Relaxed point defects in Nb2N3 (Pnma)

Each is one defect in a periodic cell, named by the atoms that it adds and removes. Nearby atoms may have rearranged, and its site needn't be the most stable one. Unless it was free, the lattice is the bulk crystal's, which may come from another functional.

Cu in place of one Nb atom (CuN48Nb31), relaxed in r2SCAN:
80
Lattice="0 5.9773 8.1263 0 5.9773 -8.1263 -8.2305 -5.9773 0" pbc="T T T"
N -1.043 5.133 -7.748
N -5.746 0.747 -6.598
Cu -7.756 0.747 -6.503
N -1.838 3.726 -5.664
Nb -3.946 3.716 -5.58
N -7.867 -0.761 -5.078
N -7.867 2.256 -5.078
N -5.122 2.215 -4.453
Nb -1.598 2.242 -4.062
Nb -1.595 5.231 -4.096
Nb -6.66 0.747 -4.043
Nb -6.623 3.734 -4.02
N -3.128 0.747 -3.662
N -3.127 3.727 -3.67
N -3.138 6.724 -3.659
N -0.374 3.734 -3.018
N -0.396 6.724 -3.035
Nb -4.303 5.202 -2.563
Nb -4.298 -0.76 -2.542
Nb -4.298 2.254 -2.542
N -6.413 5.234 -2.471
N -6.41 -0.734 -2.429
N -6.41 2.228 -2.429
N -2.282 5.211 -1.65
N -2.282 8.238 -1.65
N -2.279 2.24 -1.637
Nb -0.165 2.203 -1.486
Nb -0.168 5.244 -1.521
Nb -0.168 8.205 -1.521
N -4.486 6.724 -1.068
N -4.522 -2.248 -1.029
N -4.482 0.747 -1.005
N -4.522 3.743 -1.029
N -7.239 -2.253 -0.384
N -7.23 0.747 -0.388
N -7.239 3.747 -0.384
Nb -2.542 3.743 -0.051
Nb -2.513 6.724 -0.076
Nb -2.542 9.706 -0.051
Nb -5.718 -3.765 0.042
Nb -5.71 -0.753 0.03
Nb -2.451 0.747 0.036
Nb -5.71 2.247 0.03
Nb -5.718 5.259 0.042
N -1.043 2.339 0.378
N -0.998 5.239 0.386
N -0.998 8.21 0.386
N -3.756 -0.766 1.039
N -3.756 2.26 1.039
N -3.701 5.222 1.012
N -3.701 8.227 1.012
Nb -8.097 -2.317 1.536
Nb -8.079 0.747 1.515
Nb -8.097 3.812 1.536
N -5.959 -2.286 1.624
N -5.991 0.747 1.646
N -5.959 3.78 1.624
N -1.919 0.747 2.421
N -1.838 3.746 2.462
Nb -3.946 3.755 2.547
Nb -3.903 6.724 2.536
N -1.799 6.724 2.473
Nb -3.955 0.747 2.552
N -7.865 -0.769 3.021
N -7.865 2.263 3.021
N -5.113 -0.752 3.65
N -5.113 2.247 3.65
N -5.122 5.257 3.673
Nb -1.595 2.241 4.031
Nb -6.659 0.747 4.052
Nb -6.623 3.738 4.107
Nb -1.598 5.229 4.065
N -3.127 3.745 4.456
N -0.374 3.737 5.108
N -0.375 6.724 5.09
Nb -4.303 2.27 5.563
N -6.413 2.237 5.655
N -2.279 5.231 6.49
Nb -0.165 5.269 6.641
N -7.212 0.747 7.694

Cu in place of one N atom (CuN47Nb32), relaxed in r2SCAN:
80
Lattice="0 5.9773 8.1263 0 5.9773 -8.1263 -8.2305 -5.9773 0" pbc="T T T"
N -1.037 5.188 -7.719
Nb -0.042 6.644 -6.519
Cu -6.147 1.797 -6.063
N -1.8 3.722 -5.663
Nb -3.919 3.748 -5.606
N -7.813 -0.751 -5.088
N -7.817 2.226 -5.073
N -5.118 2.231 -4.491
Nb -1.57 2.238 -4.074
Nb -1.598 5.208 -4.065
Nb -6.603 3.749 -3.858
Nb -6.609 0.706 -3.79
N -3.077 0.747 -3.667
N -3.117 3.729 -3.694
N -3.132 6.709 -3.707
N -0.376 3.71 -3.018
N -0.399 6.704 -3.006
Nb -4.288 -0.748 -2.608
Nb -4.284 2.226 -2.582
Nb -4.284 5.223 -2.595
N -6.402 -0.779 -2.353
N -6.395 5.226 -2.353
N -6.4 2.229 -2.328
N -2.285 2.24 -1.665
N -2.282 5.211 -1.653
N -2.273 8.208 -1.669
Nb -0.183 2.189 -1.483
Nb -0.202 5.213 -1.489
Nb -0.191 8.204 -1.497
N -4.455 -2.222 -1.096
N -4.479 0.733 -1.051
N -4.483 3.72 -1.051
N -4.471 6.713 -1.06
N -7.28 -2.247 -0.404
N -7.266 0.723 -0.384
N -7.264 3.722 -0.383
Nb -5.662 -3.692 -0.229
Nb -2.519 0.734 -0.151
Nb -5.671 5.18 -0.071
Nb -2.519 6.726 -0.056
Nb -2.527 9.7 -0.057
Nb -5.713 -0.75 -0.034
Nb -5.714 2.227 -0.036
Nb -2.534 3.719 -0.037
N -1.023 2.233 0.407
N -1.018 5.213 0.415
N -1 8.214 0.397
N -3.713 -0.755 1.006
N -3.725 2.239 1.011
N -3.756 5.263 1.012
N -3.719 8.193 0.99
N -5.87 -2.261 1.486
Nb -8.048 -2.217 1.529
Nb -8.024 0.723 1.548
N -5.89 0.733 1.509
Nb -8.019 3.7 1.535
N -5.893 3.764 1.518
Nb -3.993 0.743 2.492
N -1.85 0.746 2.485
Nb -3.961 3.748 2.526
N -1.808 3.722 2.452
N -1.778 6.718 2.454
Nb -3.841 6.689 2.569
N -7.797 -0.762 3.042
N -7.797 2.228 3.039
N -5.142 -0.766 3.618
N -5.143 2.238 3.602
N -5.149 5.253 3.601
Nb -1.576 5.212 4.045
Nb -1.597 2.239 4.06
Nb -6.591 0.735 4.214
Nb -6.612 3.723 4.198
N -3.122 3.717 4.423
N -0.379 3.734 5.109
N -0.363 6.714 5.09
Nb -4.268 2.221 5.492
N -6.383 2.217 5.754
N -2.278 5.224 6.442
Nb -0.179 5.251 6.644
N -7.231 0.693 7.851

Mo in place of one Nb atom (MoN48Nb31), relaxed in r2SCAN:
80
Lattice="0 5.9773 8.1263 0 5.9773 -8.1263 -8.2305 -5.9773 0" pbc="T T T"
N -0.975 5.271 -7.746
Mo -8.029 0.747 -6.634
N -5.933 0.747 -6.438
N -1.848 3.755 -5.724
Nb -3.931 3.732 -5.568
N -7.869 -0.734 -5.096
N -7.869 2.228 -5.096
N -5.099 2.233 -4.441
Nb -6.649 0.747 -4.072
Nb -1.592 2.244 -4.106
Nb -1.596 5.23 -4.087
Nb -6.612 3.745 -4.043
N -3.113 0.747 -3.661
N -3.109 3.734 -3.672
N -3.118 6.724 -3.667
N -0.375 3.748 -3.044
N -0.386 6.724 -3.038
Nb -4.291 -0.777 -2.536
N -6.405 -0.734 -2.454
N -6.405 2.228 -2.454
Nb -4.291 2.271 -2.536
N -6.45 5.239 -2.525
Nb -4.311 5.21 -2.519
N -2.288 2.26 -1.617
N -2.292 5.219 -1.632
N -2.292 8.23 -1.632
Nb -0.147 2.223 -1.539
Nb -0.17 5.252 -1.518
Nb -0.17 8.197 -1.518
N -4.522 -2.256 -1.004
N -4.495 0.747 -1.028
N -4.522 3.75 -1.004
N -4.523 6.724 -1.037
N -7.224 -2.25 -0.406
N -7.223 0.747 -0.39
N -7.224 3.744 -0.406
Nb -2.49 0.747 -0.053
Nb -2.512 6.724 -0.083
Nb -5.704 -0.747 0.044
Nb -5.704 2.242 0.044
Nb -2.536 3.736 0
Nb -2.536 9.713 0
Nb -5.767 -3.751 0.167
Nb -5.767 5.245 0.167
N -0.975 2.201 0.38
N -0.995 5.218 0.388
N -0.995 8.231 0.388
N -3.737 -0.74 1.032
N -3.737 2.234 1.032
N -3.723 5.241 1.034
N -3.723 8.208 1.034
Nb -8.062 -2.296 1.501
Nb -8.07 0.747 1.501
Nb -8.062 3.79 1.501
N -5.94 -2.248 1.674
N -5.966 0.747 1.661
N -5.94 3.742 1.674
N -1.778 0.747 2.448
N -1.848 3.716 2.402
N -1.801 6.724 2.448
Nb -3.922 0.747 2.549
Nb -3.931 3.74 2.559
Nb -3.911 6.724 2.553
N -7.864 -0.769 3.007
N -7.864 2.263 3.007
N -5.089 -0.731 3.674
N -5.089 2.226 3.674
N -5.099 5.239 3.686
Nb -6.645 0.747 4.023
Nb -1.596 2.242 4.039
Nb -1.592 5.227 4.02
Nb -6.612 3.727 4.084
N -3.109 3.737 4.454
N -0.375 3.724 5.083
N -0.39 6.724 5.068
N -6.45 2.233 5.602
Nb -4.311 2.262 5.607
N -2.288 5.211 6.509
Nb -0.147 5.248 6.587
N -7.21 0.747 7.715

Mo in place of one N atom (MoN47Nb32), relaxed in r2SCAN:
80
Lattice="0 5.9773 8.1263 0 5.9773 -8.1263 -8.2305 -5.9773 0" pbc="T T T"
N -1.109 5.193 -7.709
Nb -0.441 6.724 -6.602
Mo -6.301 0.747 -5.995
Nb -3.918 3.742 -5.656
N -1.743 3.763 -5.548
N -7.754 -0.682 -5.164
N -7.754 2.177 -5.164
N -5.199 2.1 -4.627
Nb -1.556 2.25 -4.025
Nb -6.606 3.736 -3.957
Nb -1.638 5.208 -3.971
N -3.089 0.747 -3.691
N -3.172 3.72 -3.716
Nb -6.692 0.747 -3.572
N -3.241 6.724 -3.642
N -0.337 3.74 -3.028
N -0.431 6.724 -2.943
Nb -4.304 -0.736 -2.651
Nb -4.304 2.23 -2.651
Nb -4.319 5.196 -2.607
N -6.391 5.249 -2.383
N -6.379 -0.805 -2.308
N -6.379 2.299 -2.308
N -2.267 2.24 -1.778
N -2.28 5.198 -1.736
N -2.28 8.251 -1.736
Nb -0.156 2.232 -1.467
Nb -0.195 5.202 -1.443
Nb -0.195 8.247 -1.443
N -4.466 -2.203 -1.089
N -4.498 0.747 -1.093
N -4.466 3.697 -1.089
N -4.476 6.724 -1.087
N -7.249 -2.275 -0.359
N -7.256 0.747 -0.393
N -7.249 3.769 -0.359
Nb -2.552 0.747 -0.34
Nb -2.495 3.739 -0.197
Nb -2.486 6.724 -0.201
Nb -2.495 9.71 -0.197
Nb -5.624 -3.691 -0.06
Nb -5.624 5.186 -0.06
Nb -5.701 -0.751 -0.027
Nb -5.701 2.246 -0.027
N -7.058 6.724 -0.017
N -1.109 2.279 0.417
N -1.026 5.221 0.445
N -1.026 8.228 0.445
N -3.701 -0.738 1.009
N -3.701 2.232 1.009
N -3.644 5.229 0.981
N -3.644 8.22 0.981
N -5.86 -2.231 1.519
Nb -8.049 0.747 1.515
N -5.86 3.726 1.519
Nb -8.061 -2.229 1.55
N -5.952 0.747 1.566
Nb -8.061 3.723 1.55
Nb -4.008 0.747 2.492
Nb -3.918 3.73 2.471
Nb -3.699 6.724 2.495
N -1.743 3.709 2.578
N -1.665 6.724 2.562
N -1.947 0.747 2.688
N -7.795 -0.781 3.033
N -7.795 2.275 3.033
N -5.199 5.371 3.5
N -5.149 -0.759 3.622
N -5.149 2.253 3.622
Nb -6.657 0.747 4.085
Nb -1.556 5.221 4.102
Nb -1.638 2.264 4.155
Nb -6.606 3.736 4.169
N -3.172 3.751 4.411
N -0.337 3.732 5.098
N -0.306 6.724 5.095
Nb -4.319 2.276 5.519
N -6.391 2.223 5.743
N -2.267 5.232 6.348
Nb -0.156 5.24 6.66

Pd in place of one Nb atom (N48Nb31Pd), relaxed in r2SCAN:
80
Lattice="0 5.9773 8.1263 0 5.9773 -8.1263 -8.2305 -5.9773 0" pbc="T T T"
N -0.98 5.232 -7.725
N -5.894 0.749 -6.596
Nb -8.014 0.749 -6.503
N -1.863 3.705 -5.743
Nb -3.954 3.75 -5.583
N -7.891 -0.802 -5.166
N -7.89 2.3 -5.164
N -5.107 2.36 -4.466
Nb -1.594 2.241 -4.115
Nb -1.557 5.244 -4.135
Nb -6.635 3.725 -3.984
N -3.121 0.75 -3.669
N -3.088 3.758 -3.681
N -3.126 6.726 -3.689
Pd -6.128 0.749 -3.561
N -0.391 3.74 -3.034
N -0.508 6.726 -2.984
Nb -4.27 5.227 -2.568
Nb -4.244 -0.799 -2.548
Nb -4.243 2.295 -2.547
N -6.392 5.245 -2.422
N -6.38 -0.834 -2.317
N -6.379 2.332 -2.316
N -2.27 2.255 -1.617
N -2.33 5.218 -1.578
N -2.329 8.235 -1.579
Nb -0.179 2.227 -1.513
Nb -0.219 5.258 -1.536
Nb -0.218 8.194 -1.535
N -4.472 -2.244 -1.017
N -4.448 0.749 -1.035
N -4.472 3.742 -1.018
N -4.492 6.727 -1.045
N -7.256 -2.251 -0.416
N -7.257 0.749 -0.401
N -7.257 3.749 -0.416
Nb -5.7 -3.738 -0.019
Nb -5.721 -0.745 -0.019
Nb -2.495 0.749 -0.016
Nb -5.721 2.243 -0.019
Nb -2.529 3.742 0.008
Nb -5.7 5.236 -0.02
Nb -2.535 6.726 -0.009
Nb -2.529 9.711 0.008
N -0.98 2.244 0.401
N -1.005 5.25 0.388
N -1.005 8.202 0.388
N -3.746 -0.738 1.024
N -3.746 2.236 1.024
N -3.755 5.236 1.041
N -3.755 8.216 1.041
Nb -8.059 -2.207 1.5
Nb -8.057 0.749 1.507
Nb -8.059 3.705 1.5
N -5.943 -2.228 1.552
N -5.96 0.748 1.6
N -5.942 3.726 1.55
N -1.841 0.749 2.404
N -1.863 3.77 2.383
N -1.839 6.726 2.437
Nb -3.953 0.748 2.533
Nb -3.954 3.727 2.543
Nb -4.03 6.725 2.565
N -7.842 -0.751 3.03
N -7.842 2.249 3.03
N -5.125 -0.744 3.658
N -5.125 2.241 3.657
N -5.108 5.116 3.659
Nb -1.556 2.231 3.993
Nb -1.595 5.234 4.01
Nb -6.649 0.749 4.079
Nb -6.633 3.75 4.145
N -3.088 3.717 4.445
N -0.391 3.735 5.093
N -0.383 6.726 5.08
Nb -4.27 2.25 5.558
N -6.394 2.23 5.704
N -2.271 5.22 6.509
Nb -0.18 5.249 6.613
N -7.251 0.749 7.758

Pd in place of one N atom (N47Nb32Pd), relaxed in r2SCAN:
80
Lattice="0 5.9773 8.1263 0 5.9773 -8.1263 -8.2305 -5.9773 0" pbc="T T T"
N -1.068 5.225 -7.672
Pd -6.124 0.747 -6.359
Nb -0.332 6.724 -6.439
Nb -3.936 3.709 -5.635
N -1.763 3.729 -5.563
N -7.846 -0.746 -5.079
N -7.846 2.24 -5.079
N -5.158 2.2 -4.576
Nb -1.556 2.256 -4
Nb -1.613 5.191 -3.985
Nb -6.613 3.723 -3.926
Nb -6.633 0.747 -3.787
N -3.157 3.728 -3.704
N -3.204 6.724 -3.678
N -3.076 0.747 -3.644
N -0.353 3.725 -3
N -0.404 6.724 -2.99
Nb -4.309 -0.722 -2.63
Nb -4.309 2.216 -2.63
Nb -4.296 5.214 -2.627
N -6.404 -0.754 -2.361
N -6.404 2.248 -2.361
N -6.368 5.219 -2.368
N -2.261 2.242 -1.731
N -2.287 5.203 -1.72
N -2.287 8.246 -1.72
Nb -0.199 5.228 -1.464
Nb -0.199 8.221 -1.464
Nb -0.156 2.219 -1.437
N -4.474 -2.193 -1.094
N -4.492 0.747 -1.06
N -4.474 3.687 -1.094
N -4.476 6.724 -1.095
N -7.273 -2.231 -0.379
N -7.262 0.747 -0.388
N -7.273 3.725 -0.379
Nb -2.512 0.747 -0.269
Nb -5.643 -3.619 -0.159
Nb -2.498 3.727 -0.154
Nb -5.643 5.113 -0.159
Nb -2.496 6.724 -0.2
Nb -2.498 9.722 -0.154
Nb -5.715 -0.729 -0.028
Nb -5.715 2.224 -0.028
N -1.038 5.229 0.441
N -1.038 8.22 0.441
N -1.068 2.247 0.454
N -3.706 -0.749 1.021
N -3.706 2.244 1.021
N -3.681 5.261 1.001
N -3.681 8.188 1.001
N -5.877 -2.247 1.484
Nb -8.061 0.747 1.527
N -5.877 3.742 1.484
Nb -8.073 -2.204 1.557
N -5.952 0.747 1.56
Nb -8.073 3.699 1.557
Nb -4.025 0.747 2.482
Nb -3.936 3.763 2.492
N -1.948 0.747 2.615
N -1.763 3.743 2.564
Nb -3.702 6.724 2.564
N -1.693 6.724 2.582
N -7.797 -0.765 3.046
N -7.797 2.26 3.046
N -5.152 -0.755 3.617
N -5.152 2.249 3.617
N -5.158 5.272 3.55
Nb -6.661 0.747 4.106
Nb -1.613 2.281 4.141
Nb -1.556 5.216 4.126
Nb -6.613 3.748 4.2
N -3.157 3.743 4.422
N -0.353 3.747 5.126
N -0.303 6.724 5.119
Nb -4.296 2.257 5.499
N -6.368 2.253 5.759
N -2.261 5.23 6.396
Nb -0.156 5.253 6.69
N -7.087 0.747 7.955

Y in place of one Nb atom (N48Nb31Y), relaxed in r2SCAN:
80
Lattice="0 5.9773 8.1263 0 5.9773 -8.1263 -8.2305 -5.9773 0" pbc="T T T"
N -1.006 5.228 -7.737
Nb -8.087 0.747 -6.628
N -5.949 0.747 -6.535
N -1.868 3.71 -5.729
Nb -3.946 3.748 -5.571
N -7.903 -0.817 -5.153
N -7.903 2.312 -5.153
N -5.074 2.357 -4.474
Nb -1.596 2.239 -4.088
Nb -1.573 5.23 -4.115
Y -6.67 0.747 -4.019
Nb -6.601 3.773 -3.958
N -3.152 0.747 -3.66
N -3.082 3.774 -3.67
N -3.117 6.724 -3.686
N -0.373 3.736 -3.023
N -0.491 6.724 -2.972
Nb -4.277 -0.817 -2.554
Nb -4.277 2.312 -2.554
Nb -4.269 5.221 -2.552
N -6.394 5.259 -2.421
N -6.336 -0.836 -2.31
N -6.336 2.33 -2.31
N -2.273 2.261 -1.648
N -2.308 5.218 -1.581
N -2.308 8.231 -1.581
Nb -0.181 2.218 -1.515
Nb -0.19 5.255 -1.511
Nb -0.19 8.194 -1.511
N -4.47 0.747 -1.072
N -4.467 -2.264 -1.005
N -4.467 3.758 -1.005
N -4.485 6.724 -1.03
N -7.257 -2.28 -0.39
N -7.243 0.747 -0.404
N -7.257 3.775 -0.39
Nb -2.518 0.747 -0.083
Nb -5.705 -3.741 0.013
Nb -5.718 -0.757 -0.024
Nb -5.718 2.251 -0.024
Nb -2.532 3.742 0.018
Nb -5.705 5.236 0.013
Nb -2.515 6.724 -0.029
Nb -2.532 9.707 0.018
N -1.006 2.243 0.389
N -0.995 5.241 0.403
N -0.995 8.208 0.403
N -3.743 -0.731 1.007
N -3.743 2.225 1.007
N -3.744 5.243 1.051
N -3.744 8.206 1.051
Nb -8.051 -2.224 1.522
Nb -8.048 0.747 1.51
Nb -8.051 3.719 1.522
N -5.925 -2.222 1.568
N -5.96 0.747 1.595
N -5.925 3.716 1.568
N -1.821 0.747 2.427
N -1.868 3.761 2.397
Nb -3.939 0.747 2.519
N -1.826 6.724 2.47
Nb -3.946 3.723 2.555
Nb -3.984 6.724 2.564
N -7.842 -0.747 3.036
N -7.842 2.242 3.036
N -5.107 -0.718 3.664
N -5.107 2.212 3.664
N -5.074 5.115 3.653
Nb -1.573 2.242 4.011
Nb -1.596 5.232 4.038
Nb -6.642 0.747 4.076
Nb -6.601 3.699 4.169
N -3.082 3.698 4.456
N -0.373 3.735 5.104
N -0.387 6.724 5.08
Nb -4.269 2.251 5.575
N -6.394 2.213 5.706
N -2.273 5.211 6.479
Nb -0.181 5.253 6.612
N -7.246 0.747 7.731

Y in place of one N atom (N47Nb32Y), relaxed in r2SCAN:
80
Lattice="0 5.9773 8.1263 0 5.9773 -8.1263 -8.2305 -5.9773 0" pbc="T T T"
N -1.116 5.197 -7.675
Nb -0.402 6.724 -6.535
Y -6.002 0.747 -6.171
Nb -3.932 3.687 -5.637
N -1.751 3.737 -5.563
N -7.78 -0.671 -5.154
N -7.78 2.166 -5.154
N -5.118 2.134 -4.519
Nb -1.517 2.273 -3.975
Nb -1.605 5.207 -4.01
Nb -6.594 3.719 -3.93
N -3.144 3.723 -3.713
N -3.202 6.724 -3.697
Nb -6.648 0.747 -3.618
N -3.016 0.747 -3.568
N -0.343 3.752 -3.013
N -0.418 6.724 -2.978
Nb -4.286 5.219 -2.679
Nb -4.285 -0.732 -2.603
Nb -4.285 2.227 -2.603
N -6.377 5.213 -2.388
N -6.388 -0.784 -2.308
N -6.388 2.278 -2.308
N -2.272 2.265 -1.723
N -2.307 5.21 -1.733
N -2.307 8.239 -1.733
Nb -0.227 5.221 -1.451
Nb -0.227 8.228 -1.451
Nb -0.19 2.241 -1.421
N -4.495 6.724 -1.16
N -4.485 -2.2 -1.113
N -4.505 0.747 -1.053
N -4.485 3.694 -1.113
N -7.295 -2.219 -0.382
N -7.275 0.747 -0.397
N -7.295 3.713 -0.382
Nb -5.654 -3.627 -0.301
Nb -2.562 0.747 -0.27
Nb -5.654 5.121 -0.301
Nb -2.509 3.744 -0.174
Nb -2.522 6.724 -0.223
Nb -2.509 9.705 -0.174
Nb -5.735 -0.75 -0.03
Nb -5.735 2.245 -0.03
N -1.116 2.274 0.451
N -1.074 5.245 0.453
N -1.074 8.204 0.453
N -3.733 -0.781 1.016
N -3.733 2.275 1.016
N -3.774 5.358 1.036
N -3.774 8.091 1.036
N -5.9 -2.386 1.48
Nb -8.026 0.747 1.52
N -5.938 0.747 1.527
N -5.9 3.881 1.48
Nb -8.072 -2.218 1.554
Nb -8.072 3.712 1.554
Nb -4.045 0.747 2.47
Nb -3.932 3.785 2.489
N -1.979 0.747 2.607
N -1.751 3.734 2.563
Nb -3.506 6.724 2.636
N -1.594 6.724 2.638
N -7.772 -0.78 3.044
N -7.772 2.274 3.044
N -5.154 -0.783 3.57
N -5.154 2.277 3.57
N -5.118 5.338 3.608
Nb -6.638 0.747 4.149
Nb -1.605 2.265 4.116
Nb -6.594 3.753 4.196
Nb -1.517 5.199 4.151
N -3.144 3.748 4.413
N -0.343 3.72 5.113
N -0.285 6.724 5.157
Nb -4.286 2.253 5.447
N -6.377 2.259 5.738
N -2.272 5.207 6.404
Nb -0.19 5.23 6.705
N -7.156 0.747 8.007

Zn in place of one Nb atom (N48Nb31Zn), relaxed in r2SCAN:
80
Lattice="0 5.9773 8.1263 0 5.9773 -8.1263 -8.2305 -5.9773 0" pbc="T T T"
N -1.025 5.143 -7.748
Zn -8.14 0.754 -6.578
N -5.79 0.749 -6.537
N -1.826 3.726 -5.66
Nb -3.935 3.718 -5.575
N -7.861 -0.765 -5.086
N -7.862 2.264 -5.083
N -5.112 2.231 -4.455
Nb -6.665 0.749 -4.13
Nb -1.596 2.244 -4.067
Nb -1.584 5.227 -4.081
Nb -6.618 3.735 -4.015
N -3.129 0.748 -3.664
N -3.12 3.734 -3.668
N -3.13 6.726 -3.663
N -0.366 3.732 -3.014
N -0.376 6.726 -3.046
Nb -4.296 5.205 -2.555
Nb -4.298 -0.769 -2.545
Nb -4.296 2.266 -2.546
N -6.402 5.241 -2.451
N -6.402 -0.73 -2.448
N -6.4 2.228 -2.445
N -2.274 5.217 -1.65
N -2.274 2.244 -1.637
N -2.275 8.236 -1.649
Nb -0.154 2.205 -1.489
Nb -0.155 5.253 -1.521
Nb -0.156 8.198 -1.521
N -4.512 -2.242 -1.023
N -4.477 0.749 -1.021
N -4.512 3.74 -1.023
N -4.484 6.726 -1.046
N -7.229 -2.248 -0.382
N -7.219 0.749 -0.39
N -7.228 3.744 -0.381
Nb -2.494 6.726 -0.078
Nb -5.702 -3.765 0.05
Nb -5.709 -0.749 0.042
Nb -2.475 0.749 0
Nb -5.705 2.246 0.035
Nb -2.534 3.741 -0.044
Nb -2.535 9.711 -0.044
Nb -5.701 5.263 0.051
N -1.025 2.333 0.376
N -0.994 5.232 0.388
N -0.992 8.219 0.389
N -3.746 -0.762 1.039
N -3.744 2.26 1.036
N -3.697 5.222 1.016
N -3.695 8.229 1.015
Nb -8.077 -2.248 1.534
Nb -8.063 0.745 1.513
Nb -8.079 3.752 1.536
N -5.952 -2.282 1.632
N -5.962 0.751 1.645
N -5.954 3.777 1.632
N -1.891 0.747 2.431
N -1.826 3.752 2.467
Nb -3.909 6.73 2.53
N -1.785 6.724 2.471
Nb -3.943 0.752 2.551
Nb -3.935 3.751 2.551
N -7.849 -0.756 3.036
N -7.851 2.254 3.032
N -5.107 -0.746 3.66
N -5.107 2.244 3.66
N -5.11 5.244 3.671
Nb -1.586 2.248 4.042
Nb -6.652 0.749 4.064
Nb -6.617 3.74 4.11
Nb -1.592 5.231 4.065
N -3.12 3.743 4.46
N -0.366 3.744 5.114
N -0.372 6.726 5.095
Nb -4.296 2.27 5.572
N -6.402 2.234 5.674
N -2.272 5.231 6.49
Nb -0.153 5.269 6.64
N -7.215 0.75 7.741

Zn in place of one N atom (N47Nb32Zn), relaxed in r2SCAN:
80
Lattice="0 5.9773 8.1263 0 5.9773 -8.1263 -8.2305 -5.9773 0" pbc="T T T"
N -1.051 5.187 -7.706
Nb -0.085 6.645 -6.505
Zn -6.09 1.776 -6.059
N -1.787 3.72 -5.637
Nb -3.898 3.764 -5.609
N -7.807 -0.75 -5.086
N -7.802 2.222 -5.079
N -5.104 2.237 -4.485
Nb -1.562 2.238 -4.047
Nb -1.603 5.21 -4.048
Nb -6.612 3.755 -3.864
Nb -6.614 0.697 -3.757
N -3.074 0.745 -3.66
N -3.123 3.729 -3.692
N -3.142 6.715 -3.711
N -0.367 3.71 -3.024
N -0.397 6.702 -2.992
Nb -4.29 -0.737 -2.609
Nb -4.294 2.223 -2.58
Nb -4.289 5.222 -2.602
N -6.393 5.23 -2.355
N -6.397 -0.782 -2.347
N -6.406 2.232 -2.327
N -2.297 2.241 -1.695
N -2.289 5.215 -1.677
N -2.272 8.204 -1.682
Nb -0.195 2.198 -1.468
Nb -0.207 5.188 -1.48
Nb -0.193 8.218 -1.485
N -4.458 -2.218 -1.11
N -4.501 3.719 -1.058
N -4.476 6.708 -1.066
N -4.488 0.735 -1.047
N -7.287 -2.243 -0.402
N -7.269 0.724 -0.382
N -7.264 3.725 -0.378
Nb -5.668 -3.685 -0.268
Nb -2.509 0.736 -0.197
Nb -2.515 3.716 -0.117
Nb -5.668 5.175 -0.079
Nb -2.53 6.725 -0.061
Nb -2.522 9.704 -0.09
Nb -5.714 -0.751 -0.034
Nb -5.716 2.228 -0.024
N -1.049 2.232 0.429
N -1.031 5.223 0.422
N -1.01 8.208 0.403
N -3.704 -0.754 1.003
N -3.717 2.246 1.016
N -3.741 5.255 1.004
N -3.724 8.188 1
N -5.875 -2.267 1.474
Nb -8.083 -2.217 1.527
Nb -8.024 0.73 1.546
N -5.893 0.729 1.514
Nb -8.03 3.697 1.535
N -5.9 3.775 1.53
Nb -3.991 0.738 2.48
N -1.848 0.741 2.521
N -1.771 3.718 2.504
Nb -3.945 3.756 2.511
N -1.769 6.716 2.472
Nb -3.799 6.668 2.574
N -7.795 -0.761 3.041
N -7.796 2.226 3.039
N -5.144 -0.77 3.613
N -5.139 2.244 3.597
N -5.143 5.257 3.602
Nb -1.591 2.241 4.086
Nb -1.574 5.209 4.059
Nb -6.594 0.735 4.207
Nb -6.62 3.725 4.166
N -3.131 3.712 4.421
N -0.374 3.734 5.114
N -0.352 6.717 5.094
Nb -4.267 2.215 5.483
N -6.376 2.222 5.747
N -2.285 5.22 6.423
Nb -0.185 5.254 6.654
N -7.242 0.697 7.863

Zr in place of one Nb atom (N48Nb31Zr), relaxed in r2SCAN:
80
Lattice="0 5.9773 8.1263 0 5.9773 -8.1263 -8.2305 -5.9773 0" pbc="T T T"
N -1.005 5.222 -7.734
Nb -8.076 0.747 -6.622
N -5.956 0.747 -6.508
N -1.856 3.725 -5.714
Nb -3.95 3.738 -5.575
N -7.868 -0.787 -5.115
N -7.868 2.281 -5.115
N -5.1 2.293 -4.467
Nb -1.596 2.243 -4.088
Nb -1.585 5.228 -4.099
Zr -6.669 0.747 -4.046
Nb -6.605 3.756 -3.96
N -3.137 0.747 -3.665
N -3.099 3.755 -3.676
N -3.122 6.724 -3.679
N -0.373 3.736 -3.021
N -0.431 6.724 -3.015
Nb -4.284 -0.801 -2.555
Nb -4.284 2.296 -2.555
Nb -4.282 5.208 -2.553
N -6.368 -0.778 -2.367
N -6.368 2.272 -2.367
N -6.401 5.252 -2.42
N -2.281 2.259 -1.645
N -2.298 5.218 -1.615
N -2.298 8.231 -1.615
Nb -0.179 2.213 -1.511
Nb -0.184 5.262 -1.509
Nb -0.184 8.187 -1.509
N -4.478 0.747 -1.057
N -4.482 -2.253 -1.011
N -4.482 3.747 -1.011
N -4.487 6.724 -1.035
N -7.251 -2.26 -0.391
N -7.238 0.747 -0.391
N -7.251 3.755 -0.391
Nb -2.505 0.747 -0.088
Nb -2.504 6.724 -0.067
Nb -5.71 -3.742 0.021
Nb -5.715 -0.749 -0.004
Nb -5.715 2.243 -0.004
Nb -2.536 3.739 0.011
Nb -5.71 5.236 0.021
Nb -2.536 9.71 0.011
N -1.005 2.25 0.392
N -1 5.228 0.399
N -1 8.221 0.399
N -3.738 -0.732 1.017
N -3.738 2.226 1.017
N -3.737 5.246 1.039
N -3.737 8.203 1.039
Nb -8.048 -2.239 1.524
Nb -8.059 0.747 1.514
Nb -8.048 3.733 1.524
N -5.918 -2.231 1.582
N -5.96 0.747 1.615
N -5.918 3.726 1.582
N -1.809 0.747 2.446
N -1.856 3.747 2.412
Nb -3.937 0.747 2.529
N -1.811 6.724 2.468
Nb -3.95 3.734 2.551
Nb -3.957 6.724 2.553
N -7.845 -0.755 3.035
N -7.845 2.249 3.035
N -5.113 -0.725 3.666
N -5.113 2.22 3.666
N -5.1 5.179 3.659
Nb -1.585 2.244 4.027
Nb -1.596 5.229 4.038
Nb -6.649 0.747 4.068
Nb -6.605 3.716 4.166
N -3.099 3.717 4.451
N -0.373 3.735 5.105
N -0.384 6.724 5.079
Nb -4.282 2.264 5.573
N -6.401 2.22 5.706
N -2.281 5.213 6.481
Nb -0.179 5.259 6.615
N -7.238 0.747 7.736
